Mg5FeNi2O8 (P4/mmm)

Mg5FeNi2O8 was derived from Mg5CuNi2O8 (P4/mmm; itself a constructed crystal) by replacing Cu by Fe.

Method
We optimised the atoms and lattice with plane-wave r2SCAN in our DFT code, keeping the symmetry. For comparison we relaxed it with PBEsol (our DFT code) and the machine-learned potential MACE-MPA-0.

Computing times, on virtual CPUs of a shared AMD EPYC server
Method | k-points | One run
r2SCAN (our DFT code) | 8×8×4 | 2.2 min on 1 CPU
PBEsol (our DFT code) | 8×8×4 | 94 s on 1 CPU
OFR2 (VASP) | 8×8×4 | not given
r2SCAN+rVV10 (our DFT code) | 8×8×4 | 75 s on 4 CPUs
HSE06 (our DFT code) | 8×8×4 | 44 s on 16 CPUs
HSE06 (VASP) | 8×8×4 | not given
MACE-MPA-0 | n/a | under 1 s on 1 CPU
PBEsol+DMFT (w2dynamics) | 8×8×4 | not given
One run is the wall time to compute the 16-atom cell from scratch, at fixed geometry with those k-points, plus any analysis of its bands, orbitals and charges, which differs between methods. HSE06 (VASP) takes its exact exchange from every second k-point along each axis. DMFT's k-points and times are for primitive cells, which can have fewer atoms, and one run covers its bands and all the iterations of its loop.

r2SCAN often misses the gap of magnetic compounds like this one. Bulk Mg5FeNi2O8 was computed with parallel spins. At its relaxed geometry under PBEsol, the lower of two antiparallel starts ends about 70 meV per magnetic atom lower, so the moment, gap and stability given are not the ground state's.

Properties
Property | Method and value
Formation energy (eV/atom) | r2SCAN gives −2.278, PBEsol gives −1.963
Spin moment per atom (μB) | r2SCAN gives 0.50, PBEsol gives 0.46
Volume per atom (Å³) | r2SCAN gives 9.36, PBEsol gives 9.25, MACE-MPA-0 gives 9.84
Bulk modulus (GPa) | r2SCAN gives 181, PBEsol gives 154, MACE-MPA-0 gives 136

It has no band gap in r2SCAN, and the states at the Fermi level are mainly Fe d and Ni d. Dynamical mean-field theory (PBEsol+DMFT in w2dynamics; U = 7.2 eV and J = 0.82 eV on Fe d; U = 8.9 eV and J = 0.93 eV on Ni d; a static U of 8 eV on O p) describes the paramagnet at 600 K. Such results depend on U and J, and a gap is typically 0.6 eV off. The paramagnet is an insulator, whose gap is set by a wide band with few states. It has a gap of about 4.0 eV and unscreened d moments of up to 3.8 μB.

Stability
At 0 K, PBEsol finds no imaginary vibration at the zone centre, though MACE-MPA-0 finds it unstable, with imaginary vibration in a supercell of 64 atoms (down to 138i cm⁻¹).

Structure
The crystal is tetragonal (P4/mmm). Its primitive cell in fractional coordinates:
a, b, c = 4.232, 4.232, 8.362 Å; α, β, γ = 90°, 90°, 90°
O 0 0.5 0.5
O 0.5 0 0.5
O 0 0.5 0
O 0.5 0 0
O 0 0 0.249
O 0 0 0.751
O 0.5 0.5 0.2488
O 0.5 0.5 0.7512
Mg 0.5 0.5 0
Mg 0 0.5 0.2541
Mg 0 0.5 0.7459
Mg 0.5 0 0.2541
Mg 0.5 0 0.7459
Ni 0 0 0.5
Ni 0.5 0.5 0.5
Fe 0 0 0